Relaxed structures from a DFT study of randomly placed interstitial C atoms in Mo (Im-3m); 3.0 per 100 lattice sites

They can include metastable forms, forms that only their symmetry keeps from distorting, and reference structures, such as a clean host or a free molecule. Many lattices were held, and may come from another functional. Learned potentials proposed many of the starting structures, and made any amorphous part.

A periodic cell (6 C and 200 Mo atoms), relaxed in PBEsol with the lattice free:
206
Lattice="-3.1517 -6.2611 -12.5529 3.1549 -12.5108 6.2701 -14.1716 -1.5582 4.7012" pbc="T T T"
Mo -4.723 -7.812 -10.976
Mo -6.291 -9.362 -9.424
Mo -3.175 -9.358 -9.407
Mo -6.292 -6.252 -9.43
Mo -3.142 -6.247 -9.405
Mo -7.819 -10.898 -7.899
Mo -4.718 -10.918 -7.858
Mo -11 -7.821 -7.858
Mo -7.858 -7.778 -7.854
Mo -4.759 -4.646 -7.866
Mo -1.562 -14.11 -7.822
Mo -1.611 -10.947 -7.831
Mo -17.271 -7.83 -7.843
Mo -14.14 -7.804 -7.849
Mo -4.727 -7.78 -7.841
Mo -1.595 -7.804 -7.832
C -1.535 -15.65 -6.313
Mo -3.503 -15.573 -6.347
C -11.031 -12.463 -6.328
Mo -9.059 -12.484 -6.3
Mo -6.206 -12.498 -6.3
Mo -3.135 -12.481 -6.294
Mo -13.006 -12.394 -6.296
Mo -15.767 -9.364 -6.285
Mo -9.397 -9.356 -6.304
Mo -6.261 -9.362 -6.284
Mo -3.134 -9.376 -6.269
Mo -12.615 -9.337 -6.297
Mo -9.429 -6.255 -6.287
Mo -6.29 -6.258 -6.252
Mo -3.147 -6.264 -6.273
Mo -12.558 -6.239 -6.282
Mo -11.011 -10.94 -4.858
Mo -1.502 -17.195 -4.806
Mo -1.502 -14.08 -4.794
Mo -4.77 -17.264 -4.735
Mo -7.926 -17.218 -4.715
Mo -7.81 -14.093 -4.695
Mo -14.259 -14.041 -4.662
Mo -10.975 -13.956 -4.742
Mo -4.762 -14.004 -4.724
Mo -1.539 -10.959 -4.708
Mo -14.253 -10.871 -4.695
Mo -7.799 -10.899 -4.705
Mo -4.689 -10.925 -4.704
Mo -14.171 -7.793 -4.705
Mo -11.007 -7.819 -4.74
Mo -7.849 -7.802 -4.711
Mo -4.706 -7.821 -4.699
Mo -1.554 -7.842 -4.699
Mo -4.699 -4.726 -4.655
Mo -1.573 -4.725 -4.704
Mo -7.902 -4.718 -4.648
Mo -3.123 -15.639 -3.533
Mo -6.291 -18.769 -3.164
Mo -12.527 -15.558 -3.177
Mo -6.285 -15.649 -3.184
Mo 0.064 -15.635 -3.159
Mo -12.657 -12.487 -3.196
Mo -9.357 -12.514 -3.186
Mo -3.121 -12.505 -3.154
Mo -12.627 -9.332 -3.191
Mo -9.401 -9.344 -3.197
Mo -9.412 -18.769 -3.139
Mo -9.405 -15.628 -3.143
Mo -6.258 -12.501 -3.137
Mo 0.016 -12.516 -3.139
Mo -6.27 -9.373 -3.138
Mo -3.132 -9.397 -3.128
Mo -0.005 -9.399 -3.107
Mo -15.766 -6.255 -3.14
Mo -12.597 -6.26 -3.147
Mo -9.445 -6.268 -3.137
Mo -6.292 -6.26 -3.116
Mo -3.146 -6.28 -3.129
Mo -3.151 -3.161 -3.117
Mo -6.307 -3.117 -3.016
Mo -11.012 -10.947 -1.98
Mo -13.74 -17.183 -1.604
Mo -10.881 -17.181 -1.597
Mo -7.802 -17.196 -1.581
Mo -4.671 -17.16 -1.573
C -3.145 -15.636 -1.583
Mo -7.822 -14.073 -1.57
Mo -4.672 -14.109 -1.562
Mo -1.604 -14.121 -1.588
Mo -14.119 -14.048 -1.568
Mo -10.97 -14.049 -1.619
Mo -4.721 -10.969 -1.561
Mo -1.589 -10.982 -1.566
Mo -14.183 -10.936 -1.588
Mo -7.853 -10.944 -1.589
Mo -14.183 -7.823 -1.575
Mo -11.018 -7.829 -1.607
Mo -7.869 -7.824 -1.567
Mo -4.729 -7.841 -1.569
Mo -1.6 -7.844 -1.567
Mo -14.188 -4.726 -1.582
Mo -11.024 -4.738 -1.577
Mo -4.73 -4.711 -1.55
Mo -1.598 -4.71 -1.563
Mo -1.567 -1.578 -1.555
Mo -7.878 -4.707 -1.544
Mo -12.512 -18.777 0.011
Mo 0.005 -15.659 0.019
Mo -12.506 -15.573 0.01
Mo -9.405 -15.608 -0.01
Mo -6.289 -15.637 0.014
Mo -12.549 -12.458 -0.013
Mo -9.478 -12.465 -0.012
Mo -6.322 -12.507 -0.012
Mo -3.162 -12.51 0.04
Mo -0.02 -12.539 -0.006
C -11.014 -10.942 -0.006
Mo -12.559 -9.433 -0.007
Mo -9.493 -9.423 -0.007
Mo -6.325 -9.39 -0.012
Mo -3.16 -9.403 0.011
Mo -0.005 -9.401 0.016
Mo -12.601 -6.327 -0.01
Mo -9.46 -6.299 0.003
Mo -6.312 -6.257 0.005
Mo -3.167 -6.27 -0.002
Mo -0.054 -6.258 -0.002
Mo -12.598 -3.271 -0.008
Mo -9.447 -3.176 0.01
Mo -6.303 -3.112 0.027
Mo -3.155 -3.135 0.006
Mo -0.032 -3.124 0
Mo -3.149 -15.641 0.383
Mo -4.741 -7.821 1.541
Mo -1.594 -7.822 1.546
Mo -10.988 -17.194 1.555
Mo -7.86 -17.21 1.559
Mo -11.013 -14.081 1.584
Mo -7.881 -14.088 1.552
Mo -4.763 -14.056 1.613
Mo -1.546 -14.066 1.607
Mo 1.581 -14.126 1.563
Mo -1.562 -10.955 1.551
Mo 1.577 -10.984 1.593
Mo -7.911 -10.944 1.606
Mo -4.775 -10.948 1.554
Mo -14.194 -7.837 1.561
Mo -11.044 -7.825 1.57
Mo -7.891 -7.805 1.562
Mo -14.188 -4.731 1.559
Mo -11.031 -4.726 1.552
Mo -7.87 -4.699 1.581
Mo -4.733 -4.695 1.559
Mo -1.617 -4.686 1.564
Mo -7.863 -1.576 1.573
Mo -4.723 -1.576 1.57
Mo -11.035 -10.959 1.968
Mo -12.618 -15.662 3.128
Mo -9.448 -15.677 3.127
Mo -6.3 -15.667 3.147
Mo -6.365 -12.551 3.096
Mo 0.055 -12.575 3.096
Mo -6.359 -9.351 3.087
Mo -3.173 -9.439 3.147
Mo 0.036 -9.361 3.085
Mo -12.649 -6.254 3.115
Mo -3.151 -6.257 3.112
Mo -9.492 -6.227 3.116
Mo -6.273 -6.231 3.107
Mo -0.027 -6.231 3.129
Mo -12.604 -3.145 3.118
Mo -9.436 -3.121 3.133
Mo -6.285 -3.106 3.128
Mo -12.645 -12.556 3.186
Mo -9.444 -12.579 3.174
Mo -3.173 -12.491 3.172
Mo -12.662 -9.365 3.176
Mo -9.449 -9.325 3.17
Mo -1.226 -11.019 4.625
Mo -4.717 -7.829 4.647
Mo -1.604 -7.767 4.637
Mo -7.863 -14.157 4.679
Mo -11.066 -14.147 4.693
Mo -4.756 -14.093 4.721
Mo -1.553 -14.101 4.715
Mo -5.162 -10.957 4.705
C -3.193 -10.952 4.69
Mo 1.686 -10.915 4.735
Mo -11.13 -7.787 4.664
Mo -7.857 -7.704 4.693
Mo -7.874 -4.687 4.697
Mo -11.097 -4.63 4.657
Mo -11.021 -10.955 4.847
Mo -8.017 -10.93 4.762
Mo -3.18 -12.481 6.225
Mo -3.234 -9.429 6.199
Mo -9.451 -12.91 6.274
Mo -6.352 -12.585 6.304
Mo 0.033 -12.555 6.285
C -9.463 -10.935 6.316
Mo -12.626 -9.347 6.294
Mo -6.318 -9.32 6.294
Mo -9.46 -8.973 6.266
Mo -12.73 -6.225 6.268
Mo -10.953 -10.935 7.833
Mo -7.896 -10.919 7.802
Mo -11.03 -14.148 7.868
Mo -7.833 -14.145 7.868
Mo -9.357 -12.567 9.384

A periodic cell (6 C and 200 Mo atoms), relaxed in PBEsol with the lattice free:
206
Lattice="0.0086 -6.2273 -12.5865 -12.5863 -6.2359 3.1596 -6.2993 12.4903 -6.3068" pbc="T T T"
Mo -7.876 4.699 -17.328
Mo -6.298 6.266 -15.8
Mo -12.633 0.031 -15.732
Mo -3.141 0.017 -15.718
Mo -12.592 3.135 -15.739
Mo -9.462 3.139 -15.733
Mo -6.306 3.148 -15.73
Mo -9.46 0.047 -15.649
Mo -6.247 0.053 -15.555
Mo -11.038 -1.567 -14.178
Mo -17.334 -1.525 -14.171
Mo -17.299 1.588 -14.173
Mo -14.163 1.593 -14.167
Mo -11.034 1.564 -14.151
Mo -11.021 4.69 -14.182
Mo -7.878 4.697 -14.227
Mo -14.227 -1.503 -14.135
Mo -4.658 -1.537 -14.081
Mo -7.87 1.581 -14.127
Mo -4.682 1.585 -14.137
Mo -7.814 -1.543 -13.98
Mo -6.296 6.259 -12.761
Mo -3.095 -6.238 -12.575
Mo -15.761 -3.094 -12.576
Mo -12.636 -3.094 -12.588
Mo -3.104 -3.106 -12.554
Mo -15.74 0.028 -12.601
Mo -12.597 0.017 -12.585
Mo -15.715 3.139 -12.594
Mo -12.588 3.133 -12.597
Mo -9.464 3.123 -12.609
Mo -6.292 3.126 -12.625
Mo -9.455 6.26 -12.649
Mo -6.227 -6.245 -12.541
Mo -9.423 -3.114 -12.536
Mo -6.253 -3.116 -12.522
Mo -9.451 0.006 -12.547
Mo -6.276 0.013 -12.515
Mo -3.128 0.015 -12.536
Mo -7.909 4.666 -11.184
Mo -17.296 1.588 -11.056
Mo -11.026 4.691 -11.051
Mo -4.698 4.668 -11.121
Mo -7.899 7.855 -11.116
Mo -7.862 -7.779 -11.013
Mo -4.711 -7.802 -10.997
Mo -14.098 -7.749 -11.004
Mo -11.031 -7.738 -10.986
C -12.57 -6.219 -11.012
Mo -14.115 -4.693 -10.989
Mo -11.042 -4.692 -11.011
Mo -7.869 -4.679 -10.997
Mo -4.703 -4.675 -10.985
Mo -1.556 -4.671 -11.021
Mo -14.157 -1.559 -11.01
Mo -11.021 -1.565 -11.017
Mo -4.71 -1.555 -10.972
Mo -1.583 -1.571 -10.957
Mo -17.302 -1.538 -11.049
Mo -14.155 1.578 -11.03
Mo -11.023 1.562 -11.013
Mo -7.877 1.56 -11.019
Mo -4.712 1.561 -11.019
Mo -14.145 4.705 -11.024
Mo -7.868 -1.555 -10.944
Mo -6.287 6.288 -9.916
Mo -3.145 -6.231 -9.456
Mo -15.721 0.019 -9.484
Mo -12.587 0.01 -9.453
Mo -15.715 3.149 -9.465
Mo -12.59 3.134 -9.454
Mo -9.475 3.119 -9.476
Mo -6.305 3.098 -9.528
Mo -3.189 3.129 -9.469
Mo -12.575 6.261 -9.45
Mo -9.481 6.282 -9.534
Mo -6.294 9.391 -9.501
Mo -12.558 -9.341 -9.406
Mo -9.42 -9.341 -9.435
Mo -9.42 -6.223 -9.409
Mo -6.287 -6.234 -9.434
Mo -15.716 -3.11 -9.443
Mo -12.579 -3.099 -9.407
Mo -9.435 -3.108 -9.42
Mo -6.29 -3.115 -9.416
Mo -3.142 -3.115 -9.43
Mo -9.451 0.005 -9.427
Mo -6.302 -0.004 -9.424
Mo -3.146 0.004 -9.416
Mo -12.571 -6.219 -9.046
Mo -7.811 4.781 -8.245
Mo -17.274 1.62 -7.962
Mo -4.807 4.75 -7.98
Mo -7.848 -7.786 -7.86
Mo -7.846 -4.663 -7.857
Mo -4.714 -4.671 -7.873
Mo -1.57 -4.66 -7.903
Mo -4.712 -1.552 -7.861
Mo -14.16 -1.544 -7.864
Mo -11.012 -1.531 -7.882
Mo -1.562 -1.531 -7.853
Mo -14.163 1.581 -7.902
Mo -11.03 1.582 -7.87
Mo -7.886 1.576 -7.884
Mo -4.778 1.556 -7.908
Mo -17.286 4.704 -7.879
Mo -14.146 4.706 -7.885
Mo -11.018 4.694 -7.896
C -6.311 6.297 -7.933
Mo -10.986 7.798 -7.873
Mo -7.845 7.792 -7.919
Mo -4.799 7.787 -7.909
Mo -10.962 -7.809 -7.81
Mo -14.176 -4.634 -7.787
Mo -10.964 -4.636 -7.816
Mo -7.861 -1.534 -7.83
Mo -15.751 0.013 -6.363
Mo -12.57 -9.342 -6.279
Mo -9.405 -6.227 -6.273
Mo -6.282 -6.231 -6.296
Mo -12.565 -3.102 -6.288
Mo -9.402 -3.09 -6.288
Mo -6.274 -3.11 -6.293
Mo -3.136 -3.103 -6.316
Mo -12.616 0.022 -6.336
Mo -9.464 0.047 -6.303
Mo -6.283 0.021 -6.304
Mo -3.141 0.009 -6.292
Mo -15.761 3.146 -6.323
Mo -12.626 3.147 -6.329
Mo -9.426 3.157 -6.308
Mo -6.448 3.16 -6.268
Mo -3.581 3.158 -6.323
C -7.948 4.664 -6.272
Mo -9.434 6.201 -6.266
Mo -15.717 6.266 -6.302
Mo -12.567 6.254 -6.301
Mo -9.443 9.335 -6.291
Mo -6.345 9.359 -6.286
Mo -12.568 -6.224 -6.174
Mo -6.416 6.184 -5.957
Mo -11.013 -1.525 -4.792
Mo -14.274 1.534 -4.784
Mo -14.226 4.729 -4.768
Mo -10.985 -7.791 -4.704
Mo -10.941 -4.691 -4.728
Mo -7.827 -4.652 -4.715
Mo -4.715 -4.674 -4.741
Mo -14.168 -4.635 -4.672
Mo -14.216 -1.59 -4.706
Mo -4.648 -1.586 -4.749
Mo -7.831 -1.518 -4.675
Mo -1.537 -1.529 -4.733
Mo -7.818 1.492 -4.666
Mo -4.689 1.557 -4.71
Mo -11.084 1.666 -4.716
Mo -17.326 4.689 -4.735
Mo -11.057 4.679 -4.661
Mo -14.159 7.825 -4.729
Mo -11.03 7.794 -4.707
Mo -7.916 7.835 -4.654
Mo -4.767 7.827 -4.692
Mo -4.751 4.694 -4.599
Mo -7.835 4.698 -4.287
Mo -12.736 0.02 -3.266
Mo -12.569 -9.33 -3.17
C -14.194 -3.123 -3.169
Mo -12.223 -3.113 -3.165
Mo -3.11 -3.113 -3.154
Mo -9.792 0.006 -3.158
Mo -15.886 3.139 -3.153
Mo -13.028 3.132 -3.175
C -11.066 3.178 -3.163
Mo -15.763 6.264 -3.16
Mo -12.536 -6.222 -3.111
Mo -9.394 -6.225 -3.134
Mo -9.331 -3.116 -3.137
Mo -6.214 -3.125 -3.142
Mo -15.854 0.011 -3.144
C -7.832 -0.023 -3.115
Mo -5.867 -0.019 -3.118
Mo -3.005 0 -3.135
Mo -3.097 3.121 -3.109
Mo -9.108 3.055 -3.009
Mo -6.143 3.094 -3.043
Mo -7.821 -4.66 -1.569
Mo -14.132 -4.631 -1.607
Mo -14.226 -1.618 -1.647
Mo -10.97 -1.573 -1.552
Mo -1.543 -1.575 -1.575
Mo -7.82 -1.542 -1.593
Mo -14.29 1.564 -1.593
Mo -1.525 1.585 -1.582
Mo -11.052 1.66 -1.606
Mo -10.941 -4.699 -1.534
Mo -4.639 -1.606 -1.523
Mo -7.781 1.468 -1.534
Mo -4.623 1.573 -1.499
Mo -12.624 0.01 -0.385
Mo -12.541 -6.224 0.011
Mo -12.54 -3.114 -0.005
Mo -9.399 -3.119 0.018
Mo -6.27 -3.131 0.016
Mo -9.451 0.005 0.002
Mo -10.999 -4.652 1.587
Mo -12.578 -6.236 3.14

A periodic cell (6 C and 200 Mo atoms), relaxed in PBEsol with the lattice free:
206
Lattice="-0.0002 12.5134 6.2945 0.0018 6.2553 -12.5858 -15.7044 -0.0006 0.0019" pbc="T T T"
Mo -15.663 6.27 -12.562
Mo -9.42 6.261 -12.575
Mo -12.533 6.265 -12.543
Mo -4.663 7.849 -11.106
Mo -1.578 7.847 -11.059
Mo -14.136 7.831 -10.974
Mo -10.982 7.826 -11.005
Mo -7.837 7.822 -11.031
C -3.087 7.833 -9.626
Mo -3.124 5.856 -9.483
Mo -6.316 6.208 -9.492
Mo -9.402 9.384 -9.454
Mo -6.311 9.435 -9.491
Mo -0.013 9.419 -9.468
Mo -3.141 9.798 -9.482
Mo -15.695 6.227 -9.447
Mo -9.419 6.249 -9.445
Mo -12.562 6.257 -9.427
Mo -12.541 9.378 -9.448
Mo -6.295 12.547 -9.414
Mo -3.142 12.651 -9.042
Mo -4.684 7.813 -8.288
Mo -1.637 7.77 -7.997
Mo -4.745 4.626 -7.872
Mo -1.54 4.617 -7.85
Mo -10.987 4.679 -7.857
Mo -7.864 4.672 -7.868
Mo -10.93 7.78 -7.898
Mo -7.828 7.809 -7.904
Mo -14.124 10.907 -7.858
Mo -10.94 10.971 -7.909
Mo -7.85 10.957 -7.866
Mo -10.974 14.068 -7.854
Mo -7.868 14.079 -7.85
Mo -14.122 4.698 -7.849
Mo -14.156 7.84 -7.846
Mo -4.771 10.98 -7.819
Mo -1.566 11.017 -7.827
Mo -14.113 14.047 -7.835
Mo -4.767 14.124 -7.786
Mo -1.537 14.16 -7.79
Mo -9.432 3.128 -6.293
Mo -6.302 3.141 -6.297
Mo -12.534 6.237 -6.298
Mo -0.049 6.236 -6.313
Mo -9.379 6.25 -6.292
Mo -6.25 6.278 -6.31
Mo -3.205 6.258 -6.329
C -4.745 7.791 -6.321
Mo -6.256 9.331 -6.291
Mo -3.283 9.347 -6.293
Mo -0.414 9.337 -6.315
C -14.148 9.365 -6.343
Mo -12.173 9.366 -6.317
Mo -9.29 9.373 -6.299
Mo -12.528 12.508 -6.305
Mo -9.401 12.513 -6.292
Mo -6.298 12.497 -6.254
Mo -0.014 12.519 -6.277
Mo -15.674 15.641 -6.258
Mo -12.545 15.627 -6.252
Mo -9.427 15.636 -6.275
Mo -6.321 15.634 -6.272
Mo -3.141 15.622 -6.257
Mo -3.17 12.5 -6.164
Mo -14.133 10.898 -4.872
Mo -14.132 7.843 -4.796
Mo -1.531 17.165 -4.765
Mo -1.558 4.633 -4.74
Mo -14.124 4.708 -4.732
Mo -10.988 4.684 -4.721
Mo -7.869 4.68 -4.721
Mo -4.73 4.673 -4.716
Mo -10.926 7.778 -4.705
Mo -7.842 7.813 -4.687
Mo -1.632 7.76 -4.706
Mo -4.736 10.946 -4.656
Mo -10.935 10.971 -4.714
Mo -7.846 10.952 -4.7
Mo -1.612 10.969 -4.677
Mo -14.119 14.053 -4.726
Mo -10.975 14.087 -4.712
Mo -7.86 14.073 -4.706
Mo -4.731 14.062 -4.682
Mo -1.573 14.078 -4.684
Mo -14.12 17.195 -4.665
Mo -10.989 17.205 -4.693
Mo -7.871 17.192 -4.716
Mo -4.749 17.159 -4.749
Mo -4.731 7.807 -4.347
Mo -6.318 3.116 -3.159
Mo -3.165 3.111 -3.176
Mo -15.685 6.239 -3.177
Mo -3.102 6.187 -3.219
Mo -12.56 6.25 -3.154
Mo -12.5 9.348 -3.208
Mo -0.034 9.353 -3.21
Mo -12.528 12.54 -3.194
Mo -0.026 12.536 -3.175
Mo -15.657 3.13 -3.149
Mo -12.539 3.145 -3.136
Mo -9.429 3.132 -3.138
Mo -9.43 6.246 -3.132
Mo -6.33 6.216 -3.117
Mo -9.409 9.385 -3.139
Mo -6.328 9.418 -3.088
Mo -3.131 9.405 -3.108
Mo -9.415 12.52 -3.134
Mo -6.29 12.513 -3.114
Mo -3.15 12.491 -3.086
Mo -3.137 15.518 -3.128
Mo -15.691 15.623 -3.131
Mo -12.556 15.643 -3.128
Mo -9.427 15.641 -3.137
Mo -6.298 15.617 -3.135
Mo -14.123 10.929 -1.993
Mo -1.576 1.532 -1.603
Mo -7.872 1.573 -1.576
Mo -4.767 1.595 -1.563
Mo -1.522 4.642 -1.642
Mo -14.115 4.716 -1.573
Mo -10.994 4.704 -1.569
Mo -7.882 4.695 -1.574
Mo -4.755 4.675 -1.623
Mo -14.117 7.825 -1.635
Mo -10.989 7.822 -1.567
Mo -1.527 7.851 -1.604
Mo -10.986 10.946 -1.592
Mo -7.874 10.956 -1.551
Mo -1.565 10.96 -1.553
Mo -14.127 14.079 -1.597
Mo -10.989 14.075 -1.567
Mo -7.866 14.07 -1.566
Mo -4.725 14.055 -1.558
Mo -14.063 1.616 -1.501
Mo -10.971 1.584 -1.549
Mo -7.873 7.828 -1.541
Mo -4.758 7.866 -1.506
Mo -4.719 10.956 -1.534
Mo -1.568 14.05 -1.522
Mo -3.128 6.272 -0.387
Mo -3.126 3.155 -0.074
Mo -9.423 3.141 0.008
Mo -6.299 3.146 -0.018
Mo -15.685 3.159 -0.006
Mo -12.553 3.156 0.025
Mo -15.677 6.297 -0.041
Mo -12.572 6.284 -0.001
Mo -9.431 6.262 0.008
Mo -6.307 6.27 -0.018
Mo -15.647 9.435 0.002
Mo -12.596 9.413 -0.018
Mo -9.452 9.385 0.007
Mo -6.309 9.392 0.024
Mo -3.109 9.404 -0.002
C -14.123 10.952 -0.025
Mo -15.632 12.47 -0.005
Mo -12.586 12.47 0
Mo -9.451 12.507 0.006
Mo -6.316 12.514 0.013
Mo -3.148 12.504 0.02
Mo -15.686 15.612 0.008
Mo -12.559 15.63 0
Mo -3.143 15.631 -0.001
Mo -4.705 4.8 1.52
Mo -1.565 4.809 1.51
Mo -4.772 14.097 1.542
Mo -14.14 4.706 1.586
Mo -10.992 4.699 1.565
Mo -7.854 4.71 1.563
C -3.133 6.314 1.576
Mo -14.141 7.808 1.592
Mo -10.991 7.82 1.575
Mo -7.851 7.821 1.59
Mo -4.684 7.807 1.601
Mo -1.605 7.838 1.587
Mo -10.978 10.941 1.601
Mo -7.88 10.946 1.579
Mo -4.766 10.905 1.556
Mo -1.58 10.968 1.646
Mo -1.552 14.017 1.623
Mo -14.077 14.118 1.574
Mo -10.98 14.081 1.577
Mo -7.877 14.082 1.565
Mo -14.043 10.888 1.942
Mo -12.563 6.248 3.141
Mo -9.416 6.263 3.14
Mo -3.534 12.513 3.146
Mo -15.691 6.288 3.163
Mo -12.509 9.339 3.219
Mo -15.692 9.367 3.206
Mo -9.42 9.38 3.16
Mo -6.314 9.395 3.161
Mo -3.173 9.417 3.191
Mo -12.427 12.541 3.208
Mo -9.417 12.515 3.158
Mo -6.398 12.509 3.152
C -1.574 12.503 3.152
Mo -15.322 12.57 3.245
Mo -7.881 10.946 4.733
Mo -1.556 11.005 4.7
Mo -10.974 10.949 4.759
Mo -4.774 10.933 4.751
Mo -14.073 10.918 4.872
Mo -6.311 12.515 6.281
Mo -3.162 12.485 6.272
